Relaxed crystal structures

Sr3Hf2O7 (Cmc21), relaxed in HSE06:
{"group": "Cmc2_1", "cell": {"a": 20.844, "b": 5.795, "c": 5.789}, "sites": [["Sr", "4a", 0, 0.2468, 0.28], ["Sr", "8b", 0.1887, 0.2386, 0.2297], ["Hf", "8b", 0.0989, 0.7485, 0.2541], ["O", "4a", 0, 0.6847, 0.2406], ["O", "8b", 0.0854, 0.0328, 0.038], ["O", "8b", 0.1104, 0.5344, 0.9705], ["O", "8b", 0.1967, 0.8094, 0.2726]]}

Yb3Hf2O7 (Cmc21), relaxed in HSE06:
{"group": "Cmc2_1", "cell": {"a": 20.045, "b": 5.644, "c": 5.781}, "sites": [["Yb", "4a", 0, 0.2358, 0.3], ["Yb", "8b", 0.1929, 0.2411, 0.2003], ["Hf", "8b", 0.1004, 0.7475, 0.25], ["O", "4a", 0, 0.6496, 0.2184], ["O", "8b", 0.0796, 0.046, 0.0465], ["O", "8b", 0.1205, 0.5487, 0.9552], ["O", "8b", 0.1996, 0.842, 0.2916]]}

Li2Hf3O7 (P-1), relaxed in HSE06:
{"group": "P-1", "cell": {"a": 5.253, "b": 5.413, "c": 5.349, "alpha": 103.79, "beta": 100.44, "gamma": 99.14}, "sites": [["Hf", "1a", 0, 0, 0], ["Hf", "2i", 0.1899, 0.6139, 0.3234], ["Li", "2i", 0.4372, 0.7166, 0.8846], ["O", "1h", 0.5, 0.5, 0.5], ["O", "2i", 0.669, 0.0814, 0.7986], ["O", "2i", 0.812, 0.648, 0.0438], ["O", "2i", 0.9261, 0.259, 0.3314]]}

Cd3Hf2O7 (Cmc21), relaxed in HSE06:
{"group": "Cmc2_1", "cell": {"a": 19.714, "b": 5.564, "c": 5.662}, "sites": [["Cd", "4a", 0, 0.2393, 0.3], ["Cd", "8b", 0.1971, 0.2371, 0.2125], ["Hf", "8b", 0.1012, 0.7469, 0.2579], ["O", "4a", 0, 0.6369, 0.2102], ["O", "8b", 0.0775, 0.0579, 0.0643], ["O", "8b", 0.1246, 0.5657, 0.9472], ["O", "8b", 0.201, 0.8502, 0.3179]]}

Tl2Hf3O7 (P21/m), relaxed in HSE06:
{"group": "P2_1/m", "cell": {"a": 10.592, "b": 3.973, "c": 9.951, "beta": 92.98}, "sites": [["Tl", "2e", 0.6282, 0.25, 0.6037], ["Tl", "2e", 0.5741, 0.25, 0.1715], ["Hf", "2e", 0.0372, 0.25, 0.2761], ["Hf", "2e", 0.2056, 0.25, 0.6356], ["Hf", "2e", 0.1242, 0.25, 0.9623], ["O", "2e", 0.1801, 0.25, 0.1519], ["O", "2e", 0.1292, 0.25, 0.4474], ["O", "2e", 0.3813, 0.25, 0.5875], ["O", "2e", 0.2738, 0.25, 0.8514], ["O", "2e", 1.0184, 0.25, 0.7545], ["O", "2e", 0.8411, 0.25, 0.338], ["O", "2e", 0.933, 0.25, 0.0561]]}

Li2Hf3O7 (P-1), relaxed in HSE06:
{"group": "P-1", "cell": {"a": 5.326, "b": 5.548, "c": 11.037, "alpha": 97.4, "beta": 79.59, "gamma": 105.5}, "sites": [["Hf", "2i", 0.7552, 0.7593, 0.0489], ["Hf", "2i", 0.6337, 0.2641, 0.2138], ["Hf", "2i", 0.1911, 0.6016, 0.2781], ["O", "2i", 0.8663, 0.1438, 0.0515], ["O", "2i", 0.4131, 0.4019, 0.1063], ["O", "2i", 0.4809, 0.8855, 0.1867], ["O", "2i", 0.9053, 0.6137, 0.1685], ["O", "2i", 0.891, 0.2853, 0.3246], ["O", "2i", 0.4052, 0.4158, 0.3595], ["O", "2i", 1.1382, 0.8153, 0.4245], ["Li", "2i", 0.0738, 0.1391, 0.4186], ["Li", "2i", 0.6766, 0.351, 0.4813]]}

Li2Hf3O7 (P63), relaxed in HSE06:
{"group": "P6_3", "cell": {"a": 7.921, "c": 4.921}, "sites": [["Hf", "6c", 0.3997, 0.2859, 0.25], ["O", "6c", 0.238, 0.0539, 1.0089], ["O", "2b", "2/3", "1/3", 0.0707], ["O", "6c", 0.4809, 0.1039, 0.4956], ["Li", "2b", "2/3", "1/3", 0.6997], ["Li", "2a", 0, 0, 0.7654]]}

HfTa2O7 (P21), no spin, relaxed in HSE06:
{"group": "P2_1", "cell": {"a": 7.817, "b": 4.89, "c": 7.727, "beta": 121.56}, "sites": [["Hf", "2a", 0.2844, 0.25, 0.3937], ["Ta", "2a", 0.1158, 0.2496, 0.7141], ["Ta", "2a", 0.6035, 0.2425, 0.8853], ["O", "2a", 0.0462, -0.0066, 0.2572], ["O", "2a", 0.2069, 0.0092, 0.9417], ["O", "2a", 0.748, 0.02, 0.8142], ["O", "2a", 0.3358, 0.0936, 0.6726], ["O", "2a", 0.0808, 0.4794, 0.4668], ["O", "2a", 0.3784, 0.4816, 0.9114], ["O", "2a", 0.5332, 0.4752, 0.6294]]}

Ag2Hf3O7 (P63), relaxed in HSE06:
{"group": "P6_3", "cell": {"a": 8.181, "c": 5.308}, "sites": [["Hf", "6c", 0.4082, 0.3011, 0.25], ["O", "6c", 0.2945, 0.0733, 0.0031], ["O", "2b", "2/3", "1/3", 0.138], ["O", "6c", 0.4585, 0.0829, 0.4734], ["Ag", "2b", "2/3", "1/3", 0.7316], ["Ag", "2a", 0, 0, 0.9857]]}

Li2Hf3O7 (P21), relaxed in HSE06:
{"group": "P2_1", "cell": {"a": 7.882, "b": 5.018, "c": 7.916, "beta": 117.58}, "sites": [["Hf", "2a", 0.2932, 0.2164, 0.4059], ["Hf", "2a", 0.569, 0.25, 0.8623], ["Hf", "2a", 0.8495, 0.2527, 0.3171], ["O", "2a", 0.3318, 0.0287, 0.6608], ["O", "2a", 0.6258, 0.0158, 0.1058], ["O", "2a", 0.8995, -0.0169, 0.5446], ["O", "2a", 0.2036, -0.0471, 0.9353], ["O", "2a", 0.4746, -0.0512, 0.3808], ["O", "2a", 0.7328, -0.0245, 0.804], ["O", "2a", 0.0424, 0.0172, 0.2661], ["Li", "2a", 0.2033, 0.3194, 0.9599], ["Li", "2a", 0.9243, 0.1572, 0.7743]]}

Li2Hf3O7 (P21/m), relaxed in HSE06:
{"group": "P2_1/m", "cell": {"a": 7.923, "b": 3.895, "c": 10.176, "beta": 96.86}, "sites": [["Li", "2e", 0.5059, 0.25, 0.1499], ["Li", "2e", 0.4331, 0.25, 0.4243], ["Hf", "2e", 0.0699, 0.25, 0.2723], ["Hf", "2e", 0.2622, 0.25, 0.6481], ["Hf", "2e", 0.1657, 0.25, 0.9624], ["O", "2e", 0.2609, 0.25, 0.1523], ["O", "2e", 0.1887, 0.25, 0.4481], ["O", "2e", 0.4915, 0.25, 0.6142], ["O", "2e", 0.3635, 0.25, 0.8652], ["O", "2e", 0.008, 0.25, 0.7624], ["O", "2e", 0.8122, 0.25, 0.3283], ["O", "2e", 0.9176, 0.25, 0.0565]]}
